Relaxed point defects in As2S5 (Fdd2)

Each is one defect in a periodic cell, named by the atoms that it adds and removes. Nearby atoms may have rearranged, and its site needn't be the most stable one. Unless it was free, the lattice is the bulk crystal's, which may come from another functional.

P in place of one S atom (As16PS39, charge -1), loosely relaxed in r2SCAN+rVV10:
56
Lattice="-10.8199 0 0 0 0 -12.4973 -5.41 -11.4002 0" pbc="T T T"
S -12.617 -4.409 -12.455
S -7.641 -5.63 -12.4
P -5.364 -7.928 -11.708
S -11.09 -3.462 -11.493
As -12.818 -7.084 -10.971
As -3.644 -4.234 -11.003
S -4.621 -1.279 -10.959
S -10.746 -0.066 -11.009
S -11.887 -10.061 -10.947
S -3.048 -2.227 -10.068
S -13.414 -9.081 -9.999
S -9.07 -7.005 -9.462
As -10.075 -9.948 -9.448
S -2.88 -5.674 -9.421
S -7.219 -4.359 -9.357
As -6.353 -1.394 -9.375
S -10.619 -7.936 -8.514
S -5.681 -3.377 -8.454
S -10.897 -11.343 -7.856
S -6.258 -10.088 -7.859
As -7.281 -7.119 -7.908
As -9.009 -4.267 -7.823
S -9.911 -1.311 -7.827
S -7.843 -9.135 -6.99
S -8.389 -2.283 -6.876
As -15.345 -9.961 -6.269
S -8.199 -5.775 -6.329
S -12.606 -4.379 -6.281
As -0.856 -1.406 -6.271
S -3.573 -7.006 -6.235
S -5.158 -7.959 -5.375
S -11.065 -3.413 -5.363
S -16.205 -11.396 -4.727
S -11.702 -10.074 -4.66
As -3.557 -4.259 -4.715
S -4.533 -1.283 -4.704
As -12.619 -7.14 -4.628
S -13.282 -9.142 -3.757
S -2.952 -2.234 -3.834
S -13.482 -5.639 -3.154
As -9.928 -9.85 -3.119
S -7.106 -4.409 -3.128
As -6.235 -1.389 -3.074
S -8.941 -6.888 -3.024
S -10.599 -7.835 -2.286
S -5.575 -3.414 -2.237
S -10.7 -11.361 -1.58
S -6.398 -10.236 -1.576
S -9.842 -1.51 -1.569
As -8.806 -4.501 -1.498
As -6.865 -7.349 -1.14
S -7.956 -9.317 -0.617
S -8.299 -2.386 -0.571
As -15.429 -9.976 -0.084
S -3.695 -6.951 -0.067
As -0.786 -1.492 -0.034

P in place of one S atom (As16PS39, charge +1), loosely relaxed in r2SCAN+rVV10:
56
Lattice="-10.8199 0 0 0 0 -12.4973 -5.41 -11.4002 0" pbc="T T T"
As -14.86 -10.549 -12.472
S -3.702 -7.234 -12.479
S -2.189 -4.522 -12.371
S -11.317 -3.653 -11.588
P -4.479 -8.665 -11.1
As -12.946 -6.555 -10.967
S -4.814 -1.038 -11.01
S -10.421 -0.607 -11.002
S -12.02 -9.799 -10.927
As -4.12 -3.988 -10.832
S -3.257 -2.025 -10.114
S -13.568 -8.916 -9.818
S -7.573 -4.258 -9.507
As -6.58 -1.235 -9.49
S -9.355 -6.904 -9.373
S -3.334 -5.511 -9.362
As -10.309 -9.807 -9.302
S -5.921 -3.332 -8.746
S -10.825 -7.828 -8.296
As -7.439 -7.043 -7.983
S -11.213 -11.286 -7.841
S -6.311 -10.025 -7.847
As -9.153 -4.171 -7.744
S -9.98 -1.227 -7.748
S -7.909 -9.057 -7.018
S -8.433 -2.207 -6.838
S -8.203 -5.684 -6.341
S -12.616 -4.411 -6.321
As -15.452 -9.995 -6.181
S -3.551 -7.089 -6.195
As -0.969 -1.411 -6.248
S -11.1 -3.423 -5.384
S -5.135 -7.976 -5.262
As -3.554 -4.292 -4.754
S -4.601 -1.346 -4.796
S -5.655 -11.344 -4.672
As -12.569 -7.085 -4.65
S -11.648 -10.047 -4.605
S -2.975 -2.233 -3.944
S -13.048 -9.001 -3.547
As -9.707 -10.075 -3.275
S -6.92 -4.388 -3.268
S -8.424 -7.242 -3.211
S -13.459 -5.625 -3.161
As -6.192 -1.379 -3.056
S -9.992 -8.092 -2.22
S -5.519 -3.374 -2.197
As -8.726 -4.547 -1.751
As -6.636 -7.094 -1.686
S -10.027 -1.7 -1.733
S -5.09 -0.008 -1.619
S -5.834 -10.183 -1.355
S -8.441 -2.539 -0.754
S -7.091 -8.872 -0.373
S -7.6 -5.714 -0.174
As -0.854 -1.614 -0.079

P in place of one S atom (As16PS39, charge -2, atomic moments summing to 0.6 μB), loosely relaxed in r2SCAN+rVV10:
56
Lattice="-10.8199 0 0 0 0 -12.4973 -5.41 -11.4002 0" pbc="T T T"
S -7.594 -5.67 -12.433
S -12.576 -4.476 -12.389
P -5.348 -7.936 -11.737
S -11.054 -3.473 -11.476
S -12.025 -10.072 -10.974
As -3.64 -4.215 -10.961
S -4.602 -1.282 -11.034
S -10.764 -0.076 -11.029
As -12.85 -7.127 -10.843
S -2.996 -2.172 -10.155
S -13.55 -9.138 -9.989
As -10.204 -9.866 -9.466
S -2.967 -5.68 -9.354
As -6.307 -1.494 -9.416
S -9.136 -6.748 -9.314
S -7.234 -4.605 -9.282
S -5.537 -3.356 -8.482
S -10.848 -8.014 -8.443
S -10.919 -11.376 -7.923
S -6.355 -10.052 -7.828
As -7.415 -7.085 -7.837
As -8.951 -4.273 -7.797
S -9.84 -1.282 -7.82
S -7.958 -9.169 -6.924
S -8.313 -2.23 -6.853
As -15.411 -9.941 -6.285
S -12.579 -4.378 -6.301
As -0.829 -1.402 -6.331
S -3.625 -7 -6.212
S -8.234 -5.728 -6.196
S -11.046 -3.398 -5.383
S -5.196 -7.956 -5.326
S -5.426 -11.393 -4.748
S -11.722 -10.071 -4.666
As -12.63 -7.134 -4.653
As -3.537 -4.247 -4.747
S -4.554 -1.282 -4.737
S -2.947 -2.208 -3.887
S -13.277 -9.119 -3.737
As -9.903 -9.831 -3.176
S -13.455 -5.612 -3.171
S -8.906 -6.868 -3.062
S -7.047 -4.385 -3.145
As -6.205 -1.372 -3.056
S -10.56 -7.821 -2.327
S -5.532 -3.392 -2.223
S -10.613 -11.34 -1.605
S -6.319 -10.255 -1.625
S -9.797 -1.532 -1.567
As -8.749 -4.52 -1.52
As -6.794 -7.356 -1.19
S -7.897 -9.328 -0.709
S -8.259 -2.41 -0.561
As -15.393 -9.992 -0.086
As -0.764 -1.529 -0.052
S -3.657 -6.958 -0.045

P in place of one S atom (As16PS39, charge -3), loosely relaxed in r2SCAN+rVV10:
56
Lattice="-10.8199 0 0 0 0 -12.4973 -5.41 -11.4002 0" pbc="T T T"
S -12.341 -4.677 -12.215
P -5.326 -7.842 -11.91
S -10.811 -3.508 -11.558
S -10.732 -0.071 -11.157
As -3.426 -4.241 -10.854
S -12.219 -10.15 -10.822
S -4.121 -1.162 -10.743
As -12.76 -7.3 -10.294
S -13.895 -9.315 -10.019
S -2.583 -2.252 -10.001
S -8.351 -6.791 -9.687
S -7.565 -4.877 -9.543
As -10.532 -9.66 -9.233
As -5.903 -1.626 -9.196
S -2.983 -5.668 -9.13
S -11.553 -7.898 -8.305
S -5.076 -3.267 -8.141
S -6.327 -10.125 -7.891
As -9.134 -4.396 -7.93
S -9.995 -1.367 -7.923
As -7.107 -7.12 -7.801
S -10.976 -11.227 -7.698
S -8.392 -2.366 -7.149
S -7.895 -9.135 -7.035
S -8.328 -5.827 -6.364
As -15.393 -9.989 -6.304
As -0.869 -1.474 -6.3
S -12.591 -4.413 -6.235
S -3.75 -6.974 -6.131
S -5.258 -8.058 -5.291
S -11.03 -3.444 -5.346
S -10.789 -0.048 -4.78
As -3.58 -4.158 -4.721
S -4.437 -1.118 -4.67
S -11.742 -9.949 -4.594
As -12.78 -7.1 -4.547
S -2.903 -2.163 -3.819
S -13.402 -9.14 -3.714
S -9.477 -6.675 -3.418
S -6.999 -4.364 -3.377
S -2.842 -5.571 -3.102
As -6.206 -1.281 -3.109
As -9.983 -9.689 -3.009
S -5.575 -3.356 -2.331
S -10.748 -7.704 -2.179
As -8.801 -4.502 -1.87
S -6.396 -10.284 -1.711
S -9.968 -1.529 -1.745
S -10.745 -11.289 -1.534
As -6.706 -7.355 -1.316
S -8.29 -2.308 -0.902
S -7.928 -9.248 -0.807
As -15.426 -9.978 -0.241
S -7.74 -5.665 -0.242
As -0.777 -1.612 -0.074
S -3.634 -6.837 -0.029

P in place of one S atom (As16PS39, atomic moments summing to 0.7 μB), loosely relaxed in r2SCAN+rVV10:
56
Lattice="-10.8199 0 0 0 0 -12.4973 -5.41 -11.4002 0" pbc="T T T"
As -11.627 -1.746 -12.456
As -15.026 -10.479 -12.219
S -3.813 -7.259 -12.118
S -11.065 -3.807 -11.685
S -11.678 -9.99 -11.27
S -4.379 -1.265 -11.138
As -3.628 -4.356 -10.914
S -10.465 -0.68 -10.85
P -4.728 -8.639 -10.813
As -12.774 -7.214 -10.639
S -3.007 -2.341 -10.072
As -6.305 -1.281 -9.793
As -10.158 -9.851 -9.674
S -13.888 -8.955 -9.517
S -9.404 -6.765 -9.476
S -7.64 -4.148 -9.52
S -2.641 -5.499 -9.26
S -5.912 -3.326 -8.807
S -10.846 -7.89 -8.566
S -10.915 -11.366 -8.136
As -7.504 -6.941 -8.074
S -6.358 -9.967 -7.807
As -9.167 -4.05 -7.744
S -9.961 -1.114 -7.626
S -7.956 -8.937 -7.055
S -8.392 -2.13 -6.801
S -8.198 -5.609 -6.39
S -3.542 -6.967 -6.25
As -15.489 -9.85 -6.155
S -12.504 -4.286 -6.2
As -0.948 -1.282 -6.118
S -5.182 -7.78 -5.344
S -11.085 -3.25 -5.168
S -4.691 -1.304 -4.888
As -3.574 -4.204 -4.793
S -11.759 -9.984 -4.693
S -5.675 -11.146 -4.584
As -12.638 -7.007 -4.626
S -3.086 -2.134 -3.941
S -13.176 -8.968 -3.628
As -9.877 -10.09 -3.272
S -7.106 -4.454 -3.306
S -2.793 -5.583 -3.159
As -6.354 -1.421 -3.233
S -8.634 -7.232 -3.142
S -5.633 -3.404 -2.379
S -10.172 -8.141 -2.155
As -8.827 -4.473 -1.687
S -10.011 -1.57 -1.662
S -5.378 -0.053 -1.714
As -6.809 -7.129 -1.637
S -5.982 -10.209 -1.175
S -8.378 -2.438 -0.796
S -7.298 -8.876 -0.309
S -7.697 -5.683 -0.141
S -12.701 -4.703 -0.012

Ge in place of one As atom (As15GeS40, charge +1), relaxed in r2SCAN+rVV10:
56
Lattice="-10.8199 0 0 0 0 -12.4973 -5.41 -11.4002 0" pbc="T T T"
S -4.325 -6.617 -12.276
S -11.278 -3.295 -11.863
Ge -15.352 -9.631 -11.628
As -12.941 -6.685 -11.498
S -11.675 -10.012 -11.37
S -5.346 -7.671 -10.849
S -4.537 -1.255 -10.837
S -10.472 -0.173 -10.739
S -13.271 -8.976 -10.628
As -3.684 -4.007 -10.641
S -2.998 -2.045 -9.738
S -13.197 -5.593 -9.567
As -10.214 -9.975 -9.465
S -9.055 -7.104 -9.526
As -6.472 -1.449 -9.479
S -7.22 -4.466 -9.316
S -10.751 -7.898 -8.703
S -5.803 -3.332 -8.382
S -11.415 -11.194 -7.996
As -9.126 -4.306 -7.916
As -7.442 -7.189 -7.776
S -6.478 -10.175 -7.732
S -10.165 -1.376 -7.75
S -8.042 -9.185 -6.861
S -8.561 -2.331 -6.927
S -8.501 -5.814 -6.331
S -12.764 -4.567 -6.304
As -1.078 -1.581 -6.182
As -15.541 -10.179 -6.136
S -3.665 -7.241 -6.149
S -11.179 -3.627 -5.437
S -5.19 -8.176 -5.167
S -4.544 -1.427 -4.847
As -12.651 -7.194 -4.652
As -3.661 -4.416 -4.682
S -11.568 -10.116 -4.582
S -0.256 -0.154 -4.599
S -3.003 -2.375 -3.905
S -13.04 -9.143 -3.556
S -7.263 -4.282 -3.292
As -9.634 -10.146 -3.225
S -8.837 -7.161 -3.247
S -13.54 -5.777 -3.116
As -6.144 -1.414 -3.129
S -5.63 -3.497 -2.354
S -10.054 -8.273 -2.036
As -6.85 -7.011 -2.041
As -8.869 -4.417 -1.566
S -4.927 -0.223 -1.644
S -5.023 -9.706 -1.359
S -9.333 -1.254 -1.343
S -6.98 -9.137 -1.14
S -8.194 -2.632 -0.357
S -7.753 -5.904 -0.27
As -11.317 -1.151 -0.173
S -2.29 -3.901 -0.069

Ge in place of one As atom (As15GeS40, charge -2, atomic moments summing to 0.6 μB), loosely relaxed in r2SCAN+rVV10:
56
Lattice="-10.8199 0 0 0 0 -12.4973 -5.41 -11.4002 0" pbc="T T T"
S -3.635 -6.889 -12.488
S -7.941 -5.665 -12.483
S -12.634 -4.399 -12.478
S -5.257 -7.894 -11.76
S -11.06 -3.429 -11.626
S -4.514 -1.282 -10.967
S -10.646 -0.058 -11.04
S -11.914 -10.077 -10.944
As -12.748 -7.116 -10.88
As -3.584 -4.217 -10.914
S -2.921 -2.186 -10.081
S -13.453 -9.109 -10.024
As -10.131 -9.881 -9.399
S -2.755 -5.645 -9.351
As -6.242 -1.508 -9.372
S -9.094 -6.78 -9.251
S -7.154 -4.626 -9.232
S -10.795 -8.025 -8.391
S -5.482 -3.357 -8.409
S -10.888 -11.383 -7.87
S -6.371 -10.096 -7.846
As -7.363 -7.128 -7.796
As -8.88 -4.308 -7.758
S -9.81 -1.337 -7.825
S -7.935 -9.207 -6.881
S -8.286 -2.246 -6.816
As -15.393 -9.982 -6.342
S -3.639 -7.017 -6.274
S -12.587 -4.383 -6.275
As -0.803 -1.427 -6.34
S -8.123 -5.74 -6.149
S -5.177 -8.002 -5.366
S -11.044 -3.414 -5.359
S -10.805 -0.003 -4.779
S -11.654 -10.073 -4.657
As -12.671 -7.132 -4.726
As -3.558 -4.249 -4.739
S -4.498 -1.272 -4.689
S -13.252 -9.13 -3.797
S -2.95 -2.26 -3.797
S -2.724 -5.693 -3.194
S -7.176 -4.391 -3.143
As -6.254 -1.404 -3.117
As -9.927 -9.93 -3.042
S -9.005 -7.012 -3.047
S -5.621 -3.424 -2.253
S -10.61 -7.93 -2.181
S -6.394 -10.167 -1.667
S -9.915 -1.39 -1.671
S -5.375 -0.018 -1.551
As -7.185 -7.233 -1.463
As -8.917 -4.322 -1.527
S -8.358 -2.271 -0.69
S -7.897 -9.225 -0.629
Ge -15.239 -9.951 -0.211
As -0.805 -1.367 -0.021

Ge in place of one As atom (As15GeS40, atomic moments summing to 0.6 μB), loosely relaxed in r2SCAN+rVV10:
56
Lattice="-10.8199 0 0 0 0 -12.4973 -5.41 -11.4002 0" pbc="T T T"
S -3.676 -6.967 -12.484
As -0.803 -1.347 -12.48
Ge -15.433 -9.828 -12.178
S -11.065 -3.402 -11.627
S -5.213 -7.75 -11.372
S -11.684 -10.124 -11.012
As -12.649 -7.114 -11.049
As -3.547 -4.288 -10.95
S -4.52 -1.343 -10.937
S -10.755 -0.096 -10.818
S -13.27 -9.155 -10.163
S -2.983 -2.296 -9.988
As -9.986 -10.025 -9.389
S -9.075 -7.049 -9.391
S -13.416 -5.707 -9.449
S -7.266 -4.419 -9.371
As -6.307 -1.466 -9.415
S -10.625 -8.02 -8.49
S -5.694 -3.464 -8.495
S -5.494 -0.024 -7.86
S -6.317 -10.123 -7.806
As -7.292 -7.162 -7.839
As -9.014 -4.291 -7.785
S -9.907 -1.335 -7.768
S -7.873 -9.162 -6.898
S -8.376 -2.317 -6.84
S -3.613 -7.032 -6.263
S -8.153 -5.759 -6.282
As -15.381 -9.994 -6.244
S -12.623 -4.39 -6.24
As -0.864 -1.432 -6.229
S -5.174 -7.979 -5.36
S -11.082 -3.437 -5.307
S -5.427 -11.399 -4.684
S -11.738 -10.086 -4.696
As -12.671 -7.125 -4.688
As -3.593 -4.271 -4.703
S -4.545 -1.321 -4.726
S -2.996 -2.265 -3.789
S -13.262 -9.116 -3.743
As -9.944 -10.005 -3.175
S -8.999 -7.032 -3.159
S -2.743 -5.705 -3.16
S -7.234 -4.372 -3.164
As -6.291 -1.425 -3.153
S -5.667 -3.434 -2.261
S -10.52 -8.013 -2.22
As -7.223 -7.074 -1.615
As -8.997 -4.235 -1.592
S -5.396 -0.012 -1.62
S -6.114 -9.994 -1.524
S -9.837 -1.208 -1.493
S -7.744 -9.105 -0.694
S -8.336 -2.28 -0.624
S -8.154 -5.695 -0.072
S -12.623 -4.34 -0.044

Ge in place of one As atom (As15GeS40, charge -3), loosely relaxed in r2SCAN+rVV10:
56
Lattice="-10.8199 0 0 0 0 -12.4973 -5.41 -11.4002 0" pbc="T T T"
S -3.725 -6.827 -12.403
S -12.641 -4.494 -12.429
S -5.393 -7.86 -11.803
S -10.99 -3.533 -11.719
S -10.699 -0.085 -11.084
S -12.179 -10.214 -10.924
S -4.292 -1.233 -10.916
As -12.787 -7.253 -10.68
As -3.551 -4.185 -10.726
S -13.738 -9.251 -10.055
S -2.683 -2.143 -10.085
As -10.406 -9.768 -9.357
S -8.78 -6.512 -9.441
S -7.381 -4.905 -9.355
As -6.004 -1.675 -9.28
S -13.5 -5.659 -9.231
S -11.251 -8.005 -8.423
S -5.087 -3.352 -8.289
S -10.926 -11.372 -7.825
S -6.474 -10.08 -7.836
As -8.922 -4.282 -7.765
S -9.745 -1.304 -7.827
As -7.375 -7.128 -7.728
S -8.049 -9.195 -6.877
S -8.231 -2.256 -6.837
As -15.461 -9.942 -6.352
As -0.766 -1.422 -6.364
S -3.727 -6.997 -6.314
S -12.55 -4.359 -6.333
S -8.268 -5.75 -6.146
S -11.014 -3.411 -5.378
S -5.225 -7.98 -5.329
S -16.211 -11.398 -4.784
As -12.696 -7.116 -4.839
As -3.54 -4.225 -4.822
S -11.609 -10.054 -4.683
S -4.49 -1.234 -4.7
S -13.241 -9.113 -3.885
S -2.925 -2.245 -3.864
S -2.703 -5.677 -3.277
S -7.08 -4.381 -3.194
S -8.978 -7.003 -3.078
As -6.226 -1.38 -3.111
As -9.922 -9.892 -3.027
S -10.617 -7.874 -2.216
S -5.574 -3.391 -2.245
S -6.494 -10.203 -1.694
S -9.917 -1.381 -1.691
As -8.875 -4.314 -1.624
S -10.781 -11.387 -1.54
As -7.136 -7.272 -1.44
S -8.341 -2.27 -0.745
S -7.978 -9.243 -0.644
Ge -15.325 -9.927 -0.231
S -7.908 -5.626 -0.061
As -0.819 -1.461 -0.038

One interstitial Ag atom (AgAs16S40), relaxed in r2SCAN+rVV10 with the lattice free:
57
Lattice="10.8926 0.0108 0.0535 0.0734 -0.2352 12.3724 16.3238 -11.3583 0.3077" pbc="T T T"
S 9.125 -4.266 0.222
As 10.023 -1.303 0.211
S 16.754 -7.874 1.096
S 10.702 -3.292 1.086
S 16.609 -11.243 1.795
S 21.303 -9.879 1.802
As 20.047 -6.993 1.771
As 7.379 -4.172 1.813
S 6.671 -1.149 1.801
S 19.478 -9.159 2.36
S 8.037 -2.255 2.847
As 4.623 -1.343 2.945
S 13.05 -7.279 3.035
S 14.777 -4.455 2.964
S 8.185 -5.699 3.295
As 22.668 -9.629 3.751
S 5.111 -3.281 4.046
As 12.811 -4.501 4.232
S 11.276 -1.654 4.548
S 21.613 -7.951 4.669
As 14.549 -7.254 4.664
S 21.358 -11.282 4.974
S 15.088 -10.366 5.061
Ag 19.55 -9.439 5.121
S 13.113 -2.371 5.085
S 13.865 -9.035 6.006
S 13.685 -5.609 5.999
As 17.12 -10.224 6.19
S 18.464 -7.365 6.318
S 9.36 -4.649 6.427
As 10.01 -1.671 6.521
S 16.782 -8.177 7.16
S 10.821 -3.596 7.4
S 0.431 -0.238 7.643
As 7.454 -4.58 7.821
S 6.467 -1.627 7.854
S 21.034 -10.37 8.105
As 20.101 -7.423 8.069
S 19.401 -9.422 8.892
S 7.907 -2.641 8.908
As 4.533 -1.797 9.2
S 14.379 -4.763 9.282
S 12.639 -7.443 9.536
S 19.006 -6.038 9.475
As 22.622 -10.342 9.844
S 15.949 -3.811 10.187
S 22.009 -8.296 10.65
As 12.604 -4.533 10.792
S 11.606 -1.536 10.781
S 5.185 -0.423 10.897
As 14.398 -7.314 11.112
S 15.354 -10.249 11.156
S 13.257 -2.474 11.535
S 13.926 -9.24 12.228
As 17.311 -10.106 12.464
S 13.381 -5.832 12.485
S 18.378 -7.114 12.57
